Relaxed structures from a DFT study of an O vacancy near the interface of amorphous HfO2 on amorphous In3GaZn2O8

They can include metastable forms and reference structures, such as a clean host or a free molecule. Learned potentials proposed many of the starting structures, and made any amorphous part.

A periodic cell (Ga20Hf80In60O319Zn40, charge +1, net moment 1 μB), relaxed in HSE06:
519
Lattice="11 11 0 -11 11 0 0 0 26.6804" pbc="T T T"
O 4.34 5.796 0.33
In 1.714 9.25 0.269
O 4.34 16.779 0.323
In 1.719 20.241 0.267
O -5.956 11.029 0.532
O 5.046 11.037 0.534
O -7.519 8.287 0.715
O 3.477 8.298 0.72
Ga 0.83 4.079 0.753
Ga 0.831 15.077 0.758
O -0.492 5.398 0.919
O -0.494 16.394 0.915
In -1.359 1.827 0.955
In -1.357 12.822 0.959
O 0.406 7.79 1.118
Zn -5.936 12.886 1.109
Zn 5.067 12.895 1.113
O 0.413 18.782 1.115
O -3.967 5.313 1.427
Zn -4.098 7.4 1.423
Zn 6.903 7.403 1.422
O -3.968 16.317 1.428
O -3.572 9.674 1.468
O 7.428 9.68 1.471
O -2.144 7.36 1.564
O -2.142 18.363 1.565
In -1.39 9.401 1.795
In -1.391 20.405 1.792
O 0.601 2.59 1.911
O 0.696 10.22 1.902
In -9.099 11.944 1.928
In 1.905 11.947 1.933
O 0.601 13.589 1.915
O 0.695 21.215 1.895
O 1.94 5.072 1.963
In -6.151 9.522 1.961
In 4.848 9.531 1.963
O 1.941 16.067 1.969
In 3.657 6.538 2.11
In 3.662 17.529 2.104
Zn -3.788 11.415 2.301
Zn 7.214 11.418 2.308
In -2.103 5.278 2.354
Ga 0.73 6.464 2.401
O -7.443 13.156 2.435
O 3.561 13.159 2.441
Zn -5.066 15.137 2.435
Zn 5.94 15.139 2.446
In -2.102 16.278 2.351
Ga 0.735 17.463 2.404
O -1.768 11.415 2.485
O 9.234 11.418 2.482
O -4.556 13.29 2.511
O 6.45 13.293 2.512
O -1.823 3.218 2.775
O -5.622 7.63 2.759
O 5.377 7.638 2.758
O -1.825 14.216 2.775
O -7.893 10.412 2.92
O 3.106 10.415 2.93
Zn 3.021 3.826 3.266
O 2.113 7.367 3.268
Zn 3.022 14.825 3.277
O 2.119 18.367 3.264
O 4.604 5.046 3.439
O 4.606 16.043 3.445
O -5.238 10.709 3.55
O 5.759 10.716 3.554
O -0.51 5.985 3.657
In 1.52 9.258 3.7
O -0.508 16.982 3.656
In 1.521 20.257 3.691
Zn -6.798 11.848 3.845
O -0.755 9.105 3.889
Zn 4.198 11.851 3.858
O -0.753 20.106 3.884
In 0.002 3.351 4.004
Zn -3.235 13.446 3.965
Zn 7.769 13.448 3.97
In -0.002 14.357 4.008
O -3.106 5.631 4.246
O -3.105 16.64 4.239
O 0.65 1.284 4.314
O 0.643 12.29 4.325
In -1.072 11.122 4.528
In 9.929 11.123 4.524
In -5.245 6.581 4.666
In 5.755 6.591 4.656
In -1.778 7.395 4.672
In -1.779 18.398 4.665
O 1.845 3.999 4.753
O 1.843 14.997 4.761
O -3.737 8.1 4.874
O 7.263 8.108 4.874
O -3.007 11.68 4.941
O 7.997 11.685 4.941
In -4.385 9.939 5.323
In 6.61 9.945 5.325
O -7.547 12.309 5.507
O 3.447 12.32 5.517
O -1.196 3.677 5.646
O -1.205 14.684 5.646
O 3.816 6.912 5.676
O -9.17 9.301 5.741
O -3.938 14.102 5.676
O 7.064 14.101 5.684
O 3.813 17.9 5.675
O 1.822 9.296 5.752
Ga -2.914 15.662 5.849
Ga -2.908 4.657 5.857
In 2.591 5.265 6.212
In 2.585 16.258 6.227
O -6.276 9.7 6.324
O 4.719 9.714 6.331
In -9.486 12.102 6.255
In 1.503 12.11 6.267
O -4.693 16.519 6.34
O -4.684 5.516 6.357
Ga -7.668 8.463 6.51
Ga 3.331 8.471 6.521
O -0.379 11.017 6.542
O 10.633 11.016 6.532
O -1.108 18.909 6.549
O -1.111 7.902 6.558
Ga -6.756 11.397 6.908
Ga 4.237 11.41 6.922
In -3.388 12.427 6.939
In 7.615 12.433 6.947
Zn -5.499 14.597 6.854
Zn 5.503 14.598 6.874
Zn 0.291 9.162 6.984
Zn 0.303 20.157 6.975
O -3.581 10.363 7.207
O 7.427 10.371 7.2
O -5.445 12.569 7.392
O 5.554 12.575 7.404
O 3.825 4.249 7.476
O -2.19 5.284 7.467
O 1.025 5.49 7.499
O 3.83 15.261 7.495
O -2.204 16.305 7.458
O 1.007 16.485 7.5
In -0.424 3.952 7.668
In -0.451 14.958 7.673
O 0.845 2.227 7.926
Ga -1.85 7.015 7.947
O -8.269 11.272 7.92
O 2.712 11.282 7.917
O 0.818 13.233 7.936
Ga -1.862 18.038 7.937
O -1.93 2.296 8.079
O -1.945 13.302 8.072
Zn -4.637 6.035 8.178
Zn -4.64 17.064 8.15
O 2.803 19.092 8.241
O 2.81 8.1 8.257
In -0.726 11.57 8.583
In 10.3 11.564 8.569
O -3.461 7.53 8.745
O 7.528 7.569 8.731
O -4.673 15.09 8.794
O 6.331 15.064 8.821
O 0.458 9.758 8.879
O 0.473 20.747 8.864
Zn 1.477 6.696 8.99
Zn 1.465 17.704 8.982
In -3.974 9.625 9.079
In 7.024 9.699 9.088
O -0.589 7.003 9.294
Zn -8.855 12.902 9.349
O -0.609 18.001 9.293
Zn -5.587 12.303 9.397
Zn 5.413 12.338 9.419
Zn 2.104 12.931 9.37
In 4.311 4.452 9.511
In -8.391 9.759 9.525
In 2.605 9.786 9.522
In 4.294 15.458 9.539
O -5.973 10.375 9.578
O 4.989 10.402 9.575
O -1.985 10.033 9.745
O 9.039 10.035 9.739
O 7.281 12.226 9.736
O -3.726 12.277 9.747
In -2.972 3.346 9.752
O -0.95 4.216 9.795
O -5.735 6.401 9.837
O 5.258 6.426 9.803
In -3.01 14.344 9.754
O -1.016 15.218 9.811
O -7.012 13.445 9.887
O 3.961 13.454 9.894
O 2.681 5.609 10.277
Ga -0.511 8.783 10.256
O 2.648 16.638 10.255
Ga -0.505 19.786 10.254
O -0.561 1.19 10.52
O -0.642 12.208 10.54
O 1.34 8.001 10.702
O -8.682 11.422 10.742
O 2.287 11.438 10.746
O 1.305 19.014 10.711
Ga -1.182 5.88 10.787
Ga -1.231 16.892 10.777
In 6.997 7.086 10.933
In -3.993 7.025 10.989
In 3.768 7.181 11.098
O 6.639 9.097 11.15
In 3.774 18.151 11.15
O 1.693 2.943 11.22
O -2.977 5.247 11.169
O -4.349 9.043 11.16
O 1.6 13.95 11.194
O -3.049 16.272 11.17
O -1.831 7.638 11.329
In -2.526 11.57 11.264
In 8.533 11.575 11.255
O -1.86 18.648 11.323
O -7.429 9.123 11.525
O 3.566 9.136 11.545
Ga -5.832 10.096 11.536
Ga 5.147 10.138 11.531
In -0.361 3.021 11.579
In -0.443 14.02 11.618
O -2.466 2.692 11.765
Zn -10.246 11.358 11.841
Zn 0.722 11.379 11.838
O -2.57 13.721 11.839
In -7.429 12.873 11.916
In 3.537 12.911 11.926
O -0.199 9.662 12.073
O 4.013 15.047 12.128
In 2.003 15.766 12.107
O -0.211 20.668 12.088
In 2.109 4.742 12.154
O -0.087 5.208 12.166
O -5.558 11.858 12.227
O 5.403 11.883 12.229
O -6.838 15.008 12.152
O -0.18 16.209 12.177
O 5.426 6.76 12.516
O -5.587 6.72 12.55
In 1.325 8.3 12.765
In 1.302 19.293 12.781
Zn -2.953 4.187 12.907
Zn -3.06 15.271 12.89
O -2.943 10.679 13.044
O 8.061 10.698 13.03
In -1.87 8.772 13.082
O 2.601 17.58 13.149
In -1.895 19.79 13.079
O -0.153 1.502 13.157
O 2.611 6.574 13.182
O -0.199 12.495 13.164
Ga -5.827 16.067 13.206
Ga 4.964 16.071 13.276
O -8.35 11.983 13.578
O 2.601 12.012 13.569
O -5.79 9.828 13.66
O 5.194 9.858 13.674
O 6.39 15.079 13.802
O -0.321 18.459 13.85
O -0.284 7.468 13.854
O 1.184 14.928 13.944
O 1.262 3.903 13.958
Zn -5.123 8.018 13.985
Zn 5.865 8.061 13.967
O -3.26 7.737 14.11
O 7.719 7.755 14.111
Hf -4.636 11.39 14.201
Hf 6.357 11.416 14.21
Zn -7.621 10.325 14.324
Zn 3.366 10.378 14.327
O -1.786 4.577 14.409
Hf -0.008 5.553 14.358
O -1.966 15.631 14.407
Hf -0.091 16.553 14.367
O 2.245 8.759 14.628
O 2.22 19.752 14.639
Hf 1.21 1.999 14.685
Zn -1.226 11.729 14.712
Zn 9.79 11.736 14.696
Hf 1.174 13.024 14.69
O 4.458 5.237 14.911
O 4.312 16.293 15.011
O 5.213 12.923 15.104
O -5.742 13.003 15.06
Hf 3.129 7.005 15.301
Hf 3.115 17.982 15.336
O -10.508 10.942 15.391
O 0.488 10.968 15.409
O -2.938 11.442 15.407
O 8.074 11.466 15.389
Zn -2.689 6.719 15.582
O -0.593 13.481 15.63
Zn -2.74 17.713 15.573
O -0.532 2.435 15.667
O 4.895 7.936 15.668
O -6.125 7.976 15.666
O 1.528 5.869 15.807
Hf 5.828 14.9 15.778
O 1.446 16.915 15.785
Hf -5.264 14.887 15.888
O -0.964 5.948 16.236
O -5.183 10.782 16.157
O 5.862 10.757 16.181
O -8.498 13.382 16.226
O 2.448 13.379 16.229
O -1.025 16.924 16.236
O -7.892 10.708 16.283
O 3.121 10.714 16.287
Hf -1.73 3.859 16.431
O -4.044 5.459 16.379
O -3.551 13.813 16.375
O 7.491 13.815 16.392
O -4.073 16.43 16.384
Hf -1.789 14.866 16.452
Hf -9.647 9.721 16.681
Hf 1.374 9.741 16.691
Hf -6.685 12.188 16.84
Hf 4.342 12.213 16.848
O -3.36 7.947 17.063
O 7.63 7.923 17.074
O 2.449 7.83 17.203
Hf -5.196 8.932 17.19
Hf 5.803 8.932 17.198
O 2.46 18.816 17.241
Hf -3.221 11.926 17.328
Hf 7.786 11.924 17.316
O 4.662 14.388 17.339
O -0.211 8.294 17.381
O -6.359 14.448 17.387
O -0.221 19.28 17.374
O 0.143 4.113 17.595
Hf 0.664 6.425 17.624
O 0.132 15.122 17.594
Hf 0.637 17.404 17.628
O -1.533 10.702 17.68
O 9.464 10.69 17.672
Hf 2.006 3.319 17.91
Hf 2.015 14.321 17.91
O -1.746 2.089 18.238
O -2.352 4.673 18.203
O -1.763 13.106 18.225
O -2.374 15.673 18.225
Hf -3.91 6.028 18.345
Hf -1.957 8.82 18.344
O -5.069 12.291 18.309
O 5.945 12.27 18.324
O -5.69 7.406 18.425
O 5.306 7.39 18.436
Hf -3.925 17.034 18.362
Hf -1.967 19.813 18.35
O -6.509 9.907 18.513
O 4.498 9.894 18.527
O -3.791 10.045 18.5
O 7.213 10.019 18.517
O -9.717 10.674 18.468
O 1.29 10.68 18.48
O 2.193 5.179 18.705
O -7.629 12.878 18.657
O 3.361 12.893 18.678
O 2.176 16.197 18.694
O 0.908 2.137 19.127
O 0.894 13.146 19.12
Hf -0.515 0.574 19.229
Hf -0.512 11.58 19.234
O -5.015 15.801 19.329
O 5.981 15.815 19.312
Hf -0.947 3.693 19.433
Hf -7.371 8.159 19.408
Hf 3.653 8.161 19.444
Hf 5.245 14.002 19.447
Hf -0.943 14.695 19.436
O -0.294 5.9 19.492
O -2.648 7.202 19.495
Hf -5.752 13.989 19.495
O -0.312 16.895 19.501
O -2.66 18.197 19.509
O 1.545 7.741 19.753
O 1.521 18.742 19.759
O -0.974 9.499 19.996
Hf -5.11 10.696 20.026
Hf 5.895 10.705 20.028
O -0.98 20.498 19.996
Hf -8.502 11.689 20.09
Hf 2.499 11.694 20.098
O -4.162 13.445 20.528
O 6.831 13.453 20.509
Hf 1.543 5.794 20.631
Hf 1.535 16.799 20.63
O 3.636 17.561 20.647
O -1.163 1.959 20.699
O -2.284 4.519 20.72
O 3.646 6.549 20.667
O -8.279 9.735 20.747
O -6.479 12.048 20.721
O 4.518 12.042 20.726
O -1.166 12.959 20.696
O -2.282 15.51 20.733
O 2.723 9.74 20.762
O -5.937 9.031 20.897
O 5.064 9.029 20.912
O 0.491 4.008 21.024
O -10.361 11.2 20.998
O 0.637 11.204 21.003
O 0.491 15.008 21.027
Hf -1.687 6.357 21.133
O 4.306 14.696 21.148
Hf -1.693 17.351 21.145
Hf 0.715 9.09 21.194
O -6.693 14.694 21.175
Hf 0.711 20.09 21.195
O -3.679 10.627 21.369
O 7.318 10.633 21.379
O -8.693 12.934 21.716
O 2.302 12.942 21.72
O 0.12 6.998 21.87
O 0.114 17.992 21.878
Hf -3.503 14.506 22.016
Hf 7.494 14.5 21.996
Hf 0.323 2.161 22.078
O -2.943 7.616 22.098
Hf 0.319 13.162 22.082
O -2.945 18.614 22.109
Hf 4.398 16.501 22.23
Hf 4.393 5.503 22.262
O -4.584 5.218 22.388
O -4.588 16.221 22.4
O 2.256 5.643 22.537
O 2.263 16.65 22.528
Hf -7.096 9.149 22.606
Hf 3.901 9.161 22.62
Hf -2.781 9.529 22.663
Hf 8.217 9.531 22.668
Hf -6.843 13.153 22.672
Hf 4.159 13.162 22.657
O 1.968 8.575 22.829
O -0.766 9.41 22.795
O 1.968 19.573 22.823
O -0.768 20.411 22.796
O -2.132 5.367 23.068
O -6.782 11.043 23.122
O 4.212 11.056 23.128
O -2.141 16.359 23.077
O -2.099 2.626 23.274
O -6.201 7.381 23.265
O 4.793 7.389 23.279
O -4.801 13.368 23.265
O 6.2 13.369 23.254
O -2.096 13.623 23.28
O 4.041 15.059 23.635
O 0.6 0.69 23.717
O 4.036 4.051 23.655
O 0.601 11.691 23.72
O 0.429 3.26 23.814
Hf -3.723 6.59 23.799
Hf 1.354 6.876 23.825
O 0.429 14.262 23.817
Hf -3.725 17.594 23.81
Hf 1.356 17.875 23.823
O -2.376 10.918 24.243
O 8.625 10.92 24.245
O -3.709 8.65 24.26
O 7.29 8.654 24.267
Hf -1.28 4.226 24.551
O -7.789 12.823 24.565
O 3.215 12.844 24.568
Hf -1.277 15.223 24.559
Hf -0.48 10.258 24.688
Hf -3.455 12.704 24.676
Hf 7.544 12.71 24.67
Hf -0.479 21.259 24.689
O -7.244 9.209 24.845
O -0.058 5.92 24.909
O 3.755 9.224 24.852
O -4.856 11.201 24.946
O 6.144 11.205 24.944
O -0.06 16.921 24.906
O -5.233 5.816 25
O 5.761 5.819 25.005
O 2.817 6.322 25.043
O 2.818 17.315 25.039
O 0.597 8.517 25.241
O 0.597 19.516 25.239
Hf 1.171 1.913 25.257
Hf -6.866 11.121 25.272
Hf 4.136 11.139 25.275
Hf 1.172 12.912 25.261
O -2.963 3.518 25.475
O -2.57 6.249 25.474
O -2.964 14.516 25.478
O -2.573 17.25 25.482
Hf 3.849 4.356 25.62
Hf -6.501 7.399 25.591
Hf 4.497 7.412 25.597
Hf 3.849 15.342 25.604
Hf -3.694 9.899 26.076
Hf 7.307 9.907 26.078
O -0.145 0.583 26.189
O -0.406 3.132 26.206
O -1.694 9.159 26.214
O -0.145 11.578 26.192
O -0.406 14.126 26.209
O -1.692 20.161 26.216
O 2.163 3.52 26.28
Zn -4.239 4.692 26.306
O 2.16 14.523 26.281
Zn -4.236 15.695 26.306
Hf -0.967 7.119 26.364
O -5.737 14.209 26.422
O 5.267 14.196 26.404
Hf -0.964 18.12 26.365
O -8.618 11.294 26.507
O 2.382 11.306 26.509
O -4.947 8.311 26.552
O 6.052 8.318 26.555
O -3.037 11.969 26.626
O 7.964 11.973 26.622
